Relaxed surfaces of Ba4Cs2Au21Ag2 (C2/m)

Miller indices refer to the conventional cell with roughly a = 9.9 Å, b = 5.7 Å, c = 24.8 Å, beta = 97.6°. A slab's termination, or an adsorbate's site, needn't be the most stable one. Unless it was free, the lattice is the bulk crystal's, which may come from another functional.

A (001) slab (2 Ag, 21 Au, 4 Ba and 2 Cs atoms), relaxed in r2SCAN+rVV10 with the first 21 atoms held:
29
Lattice="5.713 0 0 -2.8565 4.9648 0 0 0 39.0913" pbc="T T F"
Au 0 0.213 12.68
Ba 2.856 1.852 12.69
Au 0 3.489 12.681
Au 0 1.856 14.984
Au -1.429 4.338 14.973
Au 1.429 4.338 14.973
Au 0 0.206 17.261
Ba 2.856 1.864 17.268
Au 0 3.522 17.261
Au 0 1.875 19.546
Au -1.428 4.358 19.546
Au 1.428 4.358 19.546
Au 0 0.229 21.83
Ba 2.856 1.887 21.823
Au 0 3.545 21.83
Au 0 1.895 24.108
Au -1.428 4.378 24.118
Au 1.428 4.378 24.118
Au 0 0.262 26.41
Ba 2.856 1.899 26.402
Au 0 3.537 26.411
Cs 2.856 1.825 8.075
Ag 0 1.847 10.383
Au -1.43 4.326 10.396
Au 1.43 4.326 10.396
Ag 0 1.903 28.708
Au -1.427 4.39 28.695
Au 1.427 4.39 28.695
Cs 2.856 1.925 31.017

A (11-2) slab (6 Ag, 63 Au, 12 Ba and 6 Cs atoms), relaxed in r2SCAN+rVV10 with the first 29 atoms held:
87
Lattice="5.7279 0 0 -2.6481 25.7991 0 0 0 29.8352" pbc="T T F"
Au -1.248 17.93 12.874
Ag 1.625 17.93 12.887
Au 3.054 20.369 12.92
Ba 0.221 25.248 13.009
Au 0.027 4.303 13.101
Au 1.471 6.727 13.149
Au 4.335 6.737 13.146
Au 2.895 9.172 13.177
Cs 0.103 13.967 13.32
Au 3.077 23.076 13.75
Au 2.939 11.879 14.01
Ba 0.21 20.915 14.487
Au 1.454 2.408 14.618
Au 4.318 2.408 14.618
Au -2.641 25.776 14.571
Au 2.901 4.839 14.666
Ba 0.05 9.7 14.749
Au 3.05 18.736 15.226
Au 2.911 7.539 15.487
Cs 0.157 16.648 15.917
Au 2.882 0.513 16.136
Au 3.093 21.443 16.06
Au -1.211 23.888 16.088
Au 1.653 23.878 16.091
Ba 0.04 5.367 16.228
Au 2.934 10.246 16.317
Ag 4.363 12.685 16.35
Au 1.508 12.685 16.362
Au 2.894 3.21 16.961
Cs 2.819 12.04 7.988
Ag -1.192 16.602 8.284
Au 0.249 19.01 8.268
Ba 3.096 23.7 8.323
Au 1.81 16.659 8.387
Au 0.051 7.585 8.518
Au 2.886 2.772 8.57
Au 1.535 5.189 8.562
Au 4.261 5.19 8.565
Au 0.232 21.591 8.948
Au -0.037 10.135 9.405
Au 0.03 3.109 9.699
Ba 3.111 19.355 9.723
Au 1.47 0.747 9.847
Au 4.298 0.751 9.847
Au 0.23 24.194 9.774
Ba 2.913 8.004 9.968
Au 0.182 17.177 10.615
Au 0.036 5.85 10.824
Cs 3.027 14.877 11.069
Au 0.243 19.909 11.434
Au -1.222 22.291 11.367
Au 1.675 22.3 11.356
Au 3.095 24.732 11.444
Ba 2.892 3.744 11.502
Ag 1.483 11.078 11.621
Au 4.311 11.101 11.641
Au 0.062 8.636 11.726
Au 0.016 1.635 12.223
Au 0.197 21.978 17.511
Ag -1.224 19.537 17.613
Au 1.672 19.516 17.592
Ba 0.016 1.075 17.758
Au 2.895 5.921 17.848
Au 0.019 10.697 17.788
Au 1.479 8.32 17.874
Au 4.321 8.31 17.881
Cs 2.964 15.707 18.146
Au 0.224 24.758 18.411
Au 0.084 13.424 18.619
Au 1.431 4.011 19.268
Au 4.349 4.005 19.271
Ba 3.073 22.61 19.269
Au 2.878 1.679 19.499
Au 0.034 6.461 19.454
Ba 2.88 11.18 19.559
Au 0.289 20.483 19.834
Au 0.025 9.056 20.291
Au 0.208 23.041 20.715
Au -1.279 25.443 20.671
Au 1.733 25.441 20.668
Au 0.024 2.064 20.808
Au 4.179 13.954 20.835
Ag 1.459 14.018 20.94
Au 0.013 11.626 20.971
Ba 2.898 6.613 21.206
Cs 3.156 18.548 21.239
Au 0.029 4.787 21.657

A (31-6) slab (10 Ag, 105 Au, 20 Ba and 10 Cs atoms), relaxed in r2SCAN+rVV10 with the first 41 atoms held:
145
Lattice="9.9038 0 0 -1.4972 28.3937 0 0 0 28.5483" pbc="T T F"
Ba 0.046 11.758 12.089
Au 3.339 11.759 12.072
Au 6.658 11.773 12.098
Au 2.544 14.477 12.16
Ag 7.484 14.476 12.15
Cs 5.038 17.116 12.297
Au 8.396 21.964 12.831
Au 3.462 27.382 12.973
Au 0.026 4.391 13.113
Au 4.996 9.794 13.254
Au 0.062 15.212 13.396
Cs 3.421 20.059 13.93
Ag 0.974 22.699 14.076
Au 5.914 22.698 14.067
Au 1.801 25.402 14.129
Ba 8.412 25.417 14.138
Au 5.119 25.416 14.155
Au 0.99 28.114 14.205
Au 5.942 28.123 14.2
Au 1.669 2.421 14.27
Ba 4.972 2.428 14.269
Au 8.275 2.423 14.275
Au 2.506 5.123 14.344
Au 7.458 5.123 14.344
Ba 0.04 7.817 14.42
Au 3.343 7.824 14.419
Au 6.641 7.822 14.414
Au 2.525 10.525 14.484
Au 7.476 10.516 14.489
Au 8.3 13.223 14.533
Au 1.714 13.236 14.56
Ba 5.007 13.221 14.551
Ag 2.541 15.94 14.612
Au 7.505 15.94 14.622
Cs 0.094 18.58 14.759
Au 3.453 23.427 15.293
Au 0.016 0.451 15.435
Au 4.986 5.854 15.575
Au 0.052 11.257 15.715
Au 5.023 16.675 15.858
Cs 8.381 21.522 16.392
Cs 3.83 20.806 6.593
Au 0.037 1.607 8.591
Au 5.004 6.966 8.732
Au 0.073 12.317 8.897
Au 2.025 22.879 8.899
Ag 1.125 20.224 9.138
Ba 8.506 22.711 9.091
Au 5.068 22.864 9.134
Ba 3.495 27.936 9.105
Ba 0.045 4.936 9.209
Au 6.166 20.248 9.178
Au 6.726 27.97 9.217
Cs 0.444 15.764 9.33
Au 1.048 25.322 9.295
Au 5.961 25.35 9.257
Au 0.26 27.974 9.255
Au 2.506 2.262 9.386
Au 7.473 2.252 9.408
Au 3.31 4.914 9.389
Au 6.677 4.912 9.406
Ba 5.043 10.224 9.496
Au 8.321 10.243 9.542
Au 1.721 10.261 9.549
Au 2.546 7.603 9.568
Au 7.473 7.595 9.551
Ag 2.566 12.939 9.754
Au 7.527 12.966 9.804
Au 3.476 20.954 10.432
Au 4.984 2.938 10.534
Au 8.434 26.096 10.513
Au 0.052 8.269 10.699
Au 5.015 13.699 10.961
Cs 8.463 18.629 11.275
Ag 5.914 21.395 11.648
Ba 3.442 24.095 11.595
Ba 0.017 0.99 11.75
Au 0.976 21.317 11.666
Au 0.105 24.037 11.716
Au 6.832 24.041 11.667
Au 0.995 26.721 11.741
Au 5.951 26.717 11.742
Au 3.385 0.979 11.781
Au 6.555 0.976 11.792
Au 2.556 3.666 11.891
Au 7.407 3.664 11.895
Au 1.636 6.325 11.923
Ba 4.986 6.331 11.906
Au 8.342 6.332 11.926
Au 7.512 9.05 12.03
Au 2.485 9.05 12.034
Ag 5.892 24.14 16.529
Au 0.952 24.211 16.489
Au 0.118 26.946 16.597
Ba 3.445 26.942 16.638
Au 6.774 26.923 16.553
Au 2.529 1.228 16.669
Au 7.39 1.226 16.668
Ba 0.024 3.936 16.779
Au 3.376 3.921 16.767
Au 6.569 3.915 16.765
Au 2.511 6.589 16.812
Au 7.455 6.592 16.806
Au 1.619 9.26 16.888
Au 8.366 9.265 16.876
Au 2.534 11.904 16.945
Au 7.456 11.916 16.949
Ba 4.993 9.237 16.985
Au 3.413 14.585 16.98
Au 6.576 14.577 17.035
Au 2.528 17.288 17.034
Ba 0.077 14.526 17.101
Ag 7.508 17.201 17.067
Cs 4.955 19.942 17.455
Au 8.377 24.96 17.676
Au 4.955 2.007 18.034
Au 0.029 7.271 18.064
Au 4.976 12.52 18.206
Au 0.036 17.63 18.288
Au 5.868 25.714 18.828
Ag 0.933 25.746 18.894
Au 2.462 2.683 19.148
Au 3.276 0.022 19.173
Au 6.59 0.032 19.169
Ba 9.86 0.085 19.192
Au 7.437 2.689 19.163
Au 1.728 5.391 19.306
Au 8.211 5.394 19.287
Au 2.573 8.034 19.28
Au 7.377 8.047 19.256
Cs 3.058 22.903 19.281
Ba 4.967 5.436 19.442
Au 2.485 13.257 19.407
Au 3.37 10.573 19.463
Au 6.566 10.576 19.498
Ba 0.015 10.691 19.543
Au 7.399 13.234 19.463
Au 8.369 15.698 19.595
Ba 4.902 15.832 19.647
Ag 2.391 18.298 19.591
Au 7.226 18.298 19.553
Au 3.426 26.341 19.79
Au 1.435 15.665 19.862
Au 0.004 3.365 19.953
Cs -0.339 17.818 22.123

A (112) slab (6 Ag, 63 Au, 12 Ba and 6 Cs atoms), relaxed in r2SCAN+rVV10 with the first 29 atoms held:
87
Lattice="5.7279 0 0 -2.7076 26.9561 0 0 0 29.4368" pbc="T T F"
Au 0.06 6.18 12.673
Au 0.194 25.517 12.734
Cs 0.127 10.386 12.876
Au 1.471 0.973 12.956
Au 4.335 0.982 12.961
Au 0.056 3.403 13.196
Au 3.024 15.144 13.308
Au 0.186 22.751 13.252
Au -1.255 17.565 13.543
Au 1.609 17.574 13.548
Cs 2.953 8.161 13.628
Au 3.02 12.367 13.831
Au 0.178 19.986 13.77
Ba 3.06 24.811 14.224
Au 2.895 2.711 14.676
Ba 0.18 14.447 14.814
Ag 1.485 5.134 14.916
Au 4.357 5.125 14.924
Au 0.204 26.887 15.202
Au 3.053 19.283 15.267
Au -1.238 21.7 15.494
Au 1.625 21.7 15.494
Au 0.198 24.117 15.72
Au 3.047 16.513 15.786
Au 1.601 11.32 16.063
Ag 4.474 11.311 16.072
Ba 0.05 1.998 16.173
Au 3.064 13.733 16.312
Ba 0.191 18.589 16.763
Cs 3.06 18.323 6.226
Au 0.037 0.598 8.298
Au 1.572 2.953 8.613
Au 4.273 2.974 8.615
Au 0.214 17.338 8.611
Cs -0.029 10.983 8.846
Au 3.061 24.912 8.797
Au 2.934 5.406 8.901
Au -1.301 19.662 9.159
Au 1.694 19.67 9.164
Au 3.053 22.109 9.236
Au 0.187 14.732 9.423
Ba 0.195 26.774 9.49
Au 0.051 4.96 9.898
Ba 3.087 16.566 10.222
Ag 4.366 7.283 10.435
Au 1.53 7.211 10.521
Au 2.865 9.676 10.593
Au 0.189 21.493 10.635
Au 0.048 2.097 10.765
Au -1.252 23.816 11.017
Au 1.635 23.817 11.017
Au 0.194 18.647 11.309
Au 3.057 26.217 11.309
Ag 1.675 13.382 11.512
Au -1.211 13.454 11.625
Ba 2.917 4.083 11.661
Au 0.245 15.838 11.921
Ba 3.049 20.73 12.202
Au 2.922 4.144 17.132
Au 3.066 23.399 17.203
Cs 3.11 7.975 17.373
Au -1.241 25.784 17.495
Au 1.613 25.766 17.49
Au 2.943 1.242 17.631
Au 0.152 13.116 17.738
Au 3.052 20.624 17.718
Au -1.266 15.483 18.083
Au 1.617 15.479 18.07
Au 0.228 10.296 18.214
Au 3.05 17.884 18.25
Ba 0.197 22.612 18.83
Au 1.388 2.925 19.143
Ag 4.342 2.99 19.234
Au -0.042 0.551 19.313
Ba 3.025 12.371 19.348
Au 3.011 24.731 19.788
Au 0.186 17.243 19.907
Au -1.202 19.631 19.939
Au 1.581 19.627 19.932
Cs 0.198 6.203 19.987
Au 3.064 22.062 20.22
Au 4.348 9.541 20.341
Au 0.182 14.549 20.402
Ag 1.634 9.522 20.459
Ba 0.095 26.692 20.548
Au 0.16 11.897 20.759
Ba 3.049 16.532 21.226

A (314) slab (10 Ag, 105 Au, 20 Ba and 10 Cs atoms), relaxed in r2SCAN+rVV10 with the first 45 atoms held:
145
Lattice="9.9038 0 0 -1.5831 28.2007 0 0 0 28.6004" pbc="T T F"
Au 0.913 19.239 12.086
Au 5.864 19.23 12.081
Au 0.902 13.839 12.244
Ag 5.866 13.831 12.249
Au 1.732 16.538 12.156
Au 5.05 16.522 12.18
Ba 8.343 16.538 12.173
Cs 3.369 11.236 12.351
Au 0.028 6.467 12.817
Au 4.979 1.079 12.975
Au 8.346 23.896 13.147
Au 3.394 18.513 13.319
Au 8.344 13.124 13.478
Cs 5.003 8.356 13.943
Ag 2.506 5.761 14.045
Ba 0.029 3.053 14.121
Au 3.322 3.069 14.114
Au 6.64 3.053 14.139
Au 7.47 5.753 14.051
Au 2.508 0.362 14.213
Au 7.459 0.353 14.208
Au 0.097 25.87 14.298
Ba 3.4 25.862 14.297
Au 6.703 25.867 14.302
Au 0.923 23.179 14.386
Au 5.875 23.179 14.386
Au 1.748 20.488 14.475
Au 5.046 20.491 14.47
Ba 8.349 20.495 14.476
Au 6.692 15.104 14.634
Au 0.921 17.795 14.559
Au 5.874 17.804 14.565
Ag 0.923 12.396 14.727
Au 5.863 12.404 14.722
Au 0.107 15.088 14.659
Ba 3.4 15.103 14.652
Cs 8.33 9.801 14.83
Au 4.988 5.032 15.295
Au -1.548 27.844 15.453
Au 3.403 22.461 15.626
Au 8.354 17.078 15.798
Au 3.401 11.689 15.956
Cs 0.06 6.921 16.422
Au 2.527 4.318 16.529
Ag 7.467 4.326 16.524
Cs 5.268 7.436 6.505
Au 8.351 26.644 8.604
Au 3.395 21.285 8.775
Au 3.494 5.57 8.901
Au 8.308 15.922 8.99
Ba 4.99 0.499 9.106
Au 6.599 5.61 9.129
Ba 0.091 5.781 9.103
Ag 2.614 8.215 9.13
Au 7.528 8.302 9.136
Cs 7.528 12.406 9.117
Au 1.753 0.472 9.247
Au 8.219 0.483 9.21
Au 7.456 3.102 9.24
Ba 8.343 23.318 9.248
Au 2.547 3.119 9.284
Au 1.707 23.34 9.425
Au 5.07 23.351 9.426
Au 0.914 25.993 9.406
Au 5.883 26.006 9.42
Au 0.09 17.974 9.627
Ba 3.41 18.029 9.552
Au 6.709 18.042 9.604
Au 0.938 20.646 9.615
Au 5.866 20.68 9.605
Ag 0.869 15.259 9.856
Au 5.815 15.366 9.852
Au 4.971 7.505 10.42
Au 0.038 2.359 10.5
Au 3.396 25.324 10.554
Au 8.351 19.998 10.767
Au 3.378 14.604 11.032
Cs -0.05 9.928 11.219
Ba 4.957 4.352 11.569
Au 8.344 4.407 11.649
Ag 7.439 7.048 11.599
Au 2.502 1.728 11.735
Au 7.464 1.737 11.733
Au 1.637 4.423 11.69
Au 2.473 7.18 11.664
Au 1.811 27.285 11.796
Au 4.982 27.29 11.802
Ba 8.345 27.278 11.759
Ba 3.392 21.952 11.944
Au 0.969 24.607 11.919
Au 5.825 24.609 11.92
Au 6.744 21.943 11.976
Au 0.044 21.951 11.967
Au 8.317 1.577 16.54
Au 1.672 1.563 16.62
Ba 4.987 1.59 16.652
Au 0.974 27.094 16.688
Au 5.828 27.087 16.692
Au 1.801 24.402 16.809
Au 4.997 24.403 16.805
Ba 8.354 24.387 16.823
Au 0.932 21.739 16.868
Au 5.871 21.733 16.864
Au 0.937 16.438 17.039
Au 5.861 16.424 17.044
Au 0.03 19.078 16.956
Au 6.775 19.068 16.952
Au 0.939 11.015 17.121
Au 1.795 13.751 17.088
Au 4.976 13.771 17.136
Ba 3.405 19.095 17.06
Ag 5.896 11.155 17.198
Ba 8.379 13.819 17.212
Cs 3.445 8.335 17.562
Au 0.045 3.527 17.696
Au 8.354 21.07 18.124
Au 3.391 26.325 18.06
Au 3.384 15.818 18.304
Au 8.356 10.702 18.382
Au 7.503 2.735 18.865
Ag 2.557 2.858 18.896
Ba 0.009 0.06 19.211
Au 3.324 0.148 19.178
Au 6.626 0.077 19.198
Au 5.874 25.635 19.198
Au 0.901 25.674 19.181
Au 1 20.313 19.345
Au 5.8 20.295 19.327
Au 6.649 22.943 19.349
Au 0.163 22.957 19.351
Cs 5.69 5.7 19.537
Au 0.901 15.093 19.505
Ba 3.403 22.911 19.495
Au 5.819 15.103 19.563
Ba 8.343 17.668 19.627
Au 1.795 17.776 19.551
Au 4.993 17.763 19.583
Au 5.76 9.934 19.664
Ag 0.812 10.077 19.688
Ba 3.322 12.479 19.723
Au 6.754 12.615 19.687
Au 5.019 2.205 19.798
Au -0.15 12.691 19.964
Au 8.348 24.984 19.991
Cs 8.016 10.671 22.286

A (201) slab (6 Ag, 63 Au, 12 Ba and 6 Cs atoms), relaxed in r2SCAN+rVV10 with the first 29 atoms held:
87
Lattice="5.713 0 0 -2.8565 25.7007 0 0 0 29.9657" pbc="T T F"
Au -1.422 17.798 12.905
Au 1.422 17.798 12.905
Au 2.856 20.232 12.965
Ba 0 25.097 13.071
Au 0 4.241 13.194
Au 1.429 6.67 13.252
Au 4.284 6.67 13.252
Au 2.856 9.111 13.331
Cs 0 13.869 13.421
Au 2.856 22.93 13.794
Ag 2.856 11.8 14.157
Ba 0 20.753 14.517
Au 2.856 25.611 14.648
Au 1.428 2.334 14.704
Au 4.285 2.334 14.704
Au 2.856 4.758 14.76
Ba 0 9.615 14.89
Ag 2.856 18.568 15.251
Au 2.856 7.438 15.613
Cs 0 16.5 15.986
Au 2.856 21.257 16.076
Au 2.856 0.426 16.213
Au -1.429 23.699 16.156
Au 1.429 23.699 16.156
Ba 0 5.271 16.336
Au 2.856 10.136 16.442
Au 1.422 12.57 16.503
Au 4.291 12.57 16.503
Au 2.856 3.112 17.061
Cs 2.856 12.463 8.123
Au 0 18.843 8.318
Au -1.5 16.443 8.415
Au 1.5 16.443 8.415
Ba 2.856 23.58 8.354
Au 2.856 2.746 8.637
Au 0 7.597 8.647
Au 1.498 5.174 8.673
Au 4.215 5.174 8.673
Au 0 21.437 8.982
Ag 0 10.16 9.525
Ba 2.856 19.205 9.739
Au 0 3.074 9.773
Au 0 24.05 9.79
Au 1.448 0.712 9.906
Au 4.265 0.712 9.906
Ba 2.856 7.99 10.091
Ag 0 17.071 10.637
Au 0 5.819 10.928
Cs 2.856 14.827 11.224
Au 0 19.777 11.435
Au -1.443 22.161 11.401
Au 1.443 22.161 11.401
Au 2.856 24.593 11.493
Ba 2.856 3.699 11.577
Au 0 8.593 11.814
Au 1.459 11.036 11.752
Au 4.254 11.036 11.752
Au 0 1.585 12.293
Au 0 21.774 17.592
Au -1.456 19.332 17.651
Au 1.456 19.332 17.651
Ba 0 0.972 17.852
Au 2.856 5.81 17.964
Au 1.44 8.203 18.014
Au 4.273 8.203 18.014
Au 0 10.581 17.952
Cs 2.856 15.511 18.179
Au 0 24.541 18.478
Ag 0 13.277 18.775
Ba 2.856 22.377 19.313
Au 1.4 3.894 19.38
Au 4.313 3.894 19.38
Au 2.856 1.562 19.598
Au 0 6.358 19.601
Ba 2.856 11.084 19.711
Ag 0 20.208 19.883
Au 0 8.967 20.424
Au -1.502 25.206 20.73
Au 1.502 25.206 20.73
Au 0 22.778 20.756
Au 0 1.934 20.916
Au -1.504 13.915 20.992
Au 1.504 13.915 20.992
Au 0 11.543 21.102
Ba 2.856 6.479 21.34
Cs 2.856 17.89 21.291
Au 0 4.645 21.771

A (22-1) slab (10 Ag, 105 Au, 20 Ba and 10 Cs atoms), relaxed in r2SCAN+rVV10 with the first 45 atoms held:
145
Lattice="5.7279 0 0 -2.4769 48.8479 0 0 0 28.4105" pbc="T T F"
Au 1.601 15.462 12.052
Ag 4.474 15.458 12.064
Cs 0.328 37.689 12.124
Au 3.221 39.887 12.063
Au 0.217 31.506 12.296
Au 0.224 26.928 12.476
Au 0.204 22.362 12.639
Au 0.175 17.785 12.798
Au 0.056 7.113 13.138
Au 0.027 2.536 13.297
Au 3.258 46.818 13.461
Au 3.265 42.24 13.64
Cs 3.154 36.057 13.813
Ag 1.485 9.44 13.872
Au 4.357 9.436 13.884
Au 0.261 33.859 13.874
Au 1.471 4.843 14.04
Au 4.335 4.854 14.041
Au 0.234 29.278 14.04
Ba 3.1 31.56 13.954
Ba 3.09 26.984 14.124
Au 1.454 0.284 14.205
Au 4.318 0.284 14.205
Au 0.216 24.708 14.205
Ba 3.07 22.432 14.287
Au 0.198 20.139 14.371
Au -1.039 44.573 14.37
Au 1.824 44.563 14.37
Au 0.171 15.558 14.537
Ba 3.059 17.857 14.456
Ag -1.053 39.977 14.539
Au 1.802 39.981 14.527
Cs 3.006 13.359 14.598
Au 2.895 7.177 14.771
Au 2.901 2.599 14.95
Au 0.405 46.881 15.113
Au 0.376 42.304 15.272
Au 0.256 31.632 15.612
Au 0.228 27.055 15.771
Au 0.208 22.489 15.935
Au 0.215 17.911 16.114
Au 2.939 9.53 16.348
Cs 0.103 11.728 16.287
Ag 1.686 33.958 16.346
Au -1.17 33.954 16.358
Au 2.909 6.946 8.365
Cs 0.242 12.799 8.41
Cs 0.308 36.163 8.392
Au 2.902 2.369 8.521
Au 0.413 46.686 8.683
Au 0.428 42.123 8.844
Ba 0.345 31.463 8.945
Au 3.083 29.1 8.998
Au 3.201 33.681 8.981
Au 1.513 4.664 9.095
Au 4.29 4.672 9.093
Ag 4.332 9.23 9.063
Ba 0.218 26.811 9.071
Au 1.575 9.228 9.197
Ba 0.202 22.205 9.238
Au 3.081 24.521 9.161
Au 1.496 0.127 9.259
Au 4.292 0.124 9.254
Au 3.059 19.917 9.34
Au -0.982 44.435 9.421
Au 1.802 44.436 9.413
Ba 0.259 17.509 9.462
Au 0.038 6.948 9.588
Au 3.086 15.24 9.621
Ag 1.837 39.871 9.647
Au 0.029 2.419 9.738
Au -0.931 39.91 9.771
Au 3.273 46.719 9.914
Au 3.256 42.19 10.073
Au 3.191 31.45 10.687
Au 3.075 26.868 10.814
Au 3.062 22.292 10.96
Au 3.102 17.699 11.152
Cs 2.954 11.815 11.258
Ag -1.143 33.811 11.419
Au 1.716 33.77 11.437
Au 0.042 4.76 11.533
Ba 2.914 7.057 11.459
Au 0.018 9.374 11.462
Au -1.172 29.156 11.49
Au 1.665 29.195 11.508
Ba 2.893 2.471 11.606
Au 0.024 0.2 11.696
Au -1.207 24.609 11.659
Au 1.629 24.607 11.66
Au 1.628 20.03 11.844
Au 4.511 20.047 11.83
Ba 0.401 46.784 11.77
Ba 0.4 42.218 11.943
Au 3.268 44.482 11.863
Au 2.891 4.935 16.548
Ba 0.031 7.199 16.468
Ba 0.03 2.633 16.64
Au -1.197 29.386 16.567
Au 1.649 29.369 16.581
Au 2.884 0.369 16.715
Au -1.197 24.81 16.75
Au 1.639 24.808 16.752
Ba 3.266 46.946 16.804
Au 4.495 20.221 16.903
Au 1.603 20.261 16.92
Au 0.413 40.042 16.949
Au 0.389 44.656 16.878
Ag 1.574 15.605 16.992
Au 4.444 15.647 16.973
Ba 3.246 42.36 16.951
Cs 3.206 37.602 17.153
Au 3.058 31.718 17.259
Au 3.098 27.125 17.451
Au 3.085 22.549 17.597
Au 2.969 17.966 17.723
Au 2.903 7.226 18.337
Au 2.887 2.698 18.497
Au 1.363 9.507 18.64
Au 0.402 46.997 18.673
Ag 4.322 9.546 18.763
Au 3.073 34.176 18.789
Au 0.394 42.469 18.823
Ba 0.173 31.907 18.948
Au 1.413 4.982 18.99
Au 4.358 4.981 18.997
Au 3.101 29.499 19.071
Au 1.412 0.442 19.151
Au 4.344 0.445 19.157
Au 3.079 24.896 19.25
Ba 0.229 27.212 19.173
Au -1.144 40.189 19.214
Ba 0.214 22.606 19.34
Ag 1.827 40.187 19.348
Au 1.869 44.745 19.317
Au -1.081 44.753 19.316
Au 2.959 15.735 19.43
Au 3.076 20.316 19.413
Ba 0.087 17.953 19.465
Au 0.003 7.294 19.566
Au 0.019 2.731 19.727
Au 3.258 47.048 19.889
Cs 0.124 13.254 20.018
Cs 0.19 36.618 20.001
Au 3.251 42.471 20.046

A (221) slab (10 Ag, 105 Au, 20 Ba and 10 Cs atoms), relaxed in r2SCAN+rVV10 with the first 55 atoms held:
145
Lattice="5.7279 0 0 -2.5066 49.4687 0 0 0 28.7885" pbc="T T F"
Au 0.056 5.698 12.272
Ba 0.211 25.775 12.327
Au 0.375 45.875 12.39
Au 3.064 16.486 12.461
Cs 3.177 36.662 12.508
Au 1.471 3.294 12.701
Au 4.335 3.304 12.704
Au 3.083 28.038 12.703
Au 1.601 14.096 12.878
Ag 4.474 14.089 12.889
Au 0.342 38.828 12.888
Au 2.901 0.912 13.144
Ba 0.221 30.291 13.076
Au 3.057 21.007 13.202
Ba 3.23 41.097 13.269
Ag 1.485 7.831 13.456
Au 4.357 7.824 13.467
Au 3.11 32.56 13.457
Au 1.623 18.616 13.641
Au 4.488 18.626 13.644
Au 0.369 43.35 13.642
Cs 0.275 34.726 13.837
Au 2.895 5.434 13.884
Au 3.077 25.514 13.955
Ba 3.241 45.614 14.019
Au 0.175 16.222 14.074
Au 1.64 23.126 14.394
Au 4.504 23.126 14.394
Au 0.387 47.86 14.394
Au 3.106 30.03 14.715
Ba 0.04 0.638 14.77
Au 0.204 20.739 14.834
Au 0.386 40.818 14.905
Cs 3.006 11.526 14.951
Au 2.911 2.902 15.146
Au -1.207 27.626 15.145
Au 1.657 27.636 15.147
Au 0.171 13.692 15.332
Au -1.077 38.428 15.321
Ag 1.796 38.422 15.332
Ba 0.05 5.155 15.519
Au 0.224 25.245 15.587
Au 0.379 45.34 15.645
Ba 3.059 15.961 15.712
Au 2.939 7.424 15.9
Ag -1.193 32.163 15.899
Au 1.679 32.157 15.91
Au 0.198 18.214 16.086
Au -1.055 42.948 16.084
Au 1.81 42.959 16.087
Cs 0.103 9.59 16.28
Au 0.217 29.766 16.327
Au 2.906 0.377 16.398
Ba 3.07 20.478 16.462
Au 3.225 40.554 16.517
Ba 3.175 31.231 8.302
Au 0.216 21.743 8.515
Cs 3.038 35.936 8.545
Au 0.274 33.279 8.605
Ag 4.352 8.521 8.765
Au 3.242 44.224 8.772
Au 1.625 8.506 8.89
Cs 0.163 12.622 8.936
Au 1.568 19.352 8.884
Au 4.571 19.36 8.889
Ba 0.367 46.127 8.975
Au 0.064 6.127 9.107
Au 3.066 16.975 9.229
Au 0.215 26.297 9.274
Au -2.459 48.675 9.416
Au -1.176 23.927 9.491
Au 1.605 23.933 9.491
Ba 2.893 1.37 9.736
Au 3.067 21.595 9.709
Au 0.292 30.801 9.873
Au 3.266 41.654 10.046
Au 0.046 3.664 10.17
Au 1.653 28.447 10.214
Au -1.185 28.476 10.231
Au 3.088 26.1 10.384
Au 3.023 14.546 10.473
Ag -1.054 39.299 10.519
Ba 2.924 5.964 10.565
Ba 0.201 16.787 10.701
Au 1.922 39.323 10.655
Au 3.23 46.192 10.736
Au -1.2 32.99 11.031
Ag 1.686 33.011 11.03
Au 0.014 8.3 11.134
Au 3.065 19.086 11.217
Au -1.083 43.794 11.235
Au 1.835 43.782 11.238
Au 0.029 1.21 11.399
Cs 2.903 10.648 11.354
Ba 0.2 21.31 11.548
Au 3.067 30.565 11.459
Au 0.356 41.445 11.479
Au 3.078 23.553 11.902
Au -1.04 48.291 11.911
Au 1.807 48.294 11.904
Au 0.203 22.699 16.886
Au -1.033 47.427 16.885
Au 1.814 47.43 16.878
Ba 3.081 24.942 17.24
Au 2.925 4.807 17.309
Au 0.213 15.688 17.329
Cs 0.377 35.604 17.435
Au 3.252 45.042 17.39
Au 1.446 2.47 17.551
Au 4.364 2.458 17.553
Au 0.216 27.166 17.572
Au 3.266 37.952 17.655
Ag 1.595 13.241 17.758
Au 4.481 13.262 17.757
Au 0.051 0.06 18.053
Au 1.359 6.929 18.134
Ba 3.079 29.465 18.088
Ba 0.357 40.288 18.223
Ag 4.335 6.953 18.269
Au 0.258 31.706 18.316
Au 0.192 20.152 18.404
Au 1.627 17.805 18.574
Au 4.466 17.776 18.557
Au 3.235 42.588 18.619
Au 0.015 4.599 18.742
Au 2.988 15.451 18.915
Au 0.214 24.658 19.079
Ba 0.388 44.882 19.052
Au 1.676 22.319 19.297
Au 4.457 22.325 19.297
Au 3.233 47.045 19.373
Au 3.066 19.955 19.515
Au 0.215 29.277 19.56
Au 3.217 40.125 19.681
Ba 2.914 0.125 19.813
Au -1.29 26.892 19.899
Au 1.712 26.9 19.905
Cs 3.118 33.63 19.852
Au 1.656 37.747 19.898
Au 0.038 2.028 20.016
Ag -1.071 37.731 20.024
Cs 0.242 10.316 20.243
Au 3.007 12.973 20.184
Au 3.065 24.509 20.274
Ba 0.105 15.021 20.486
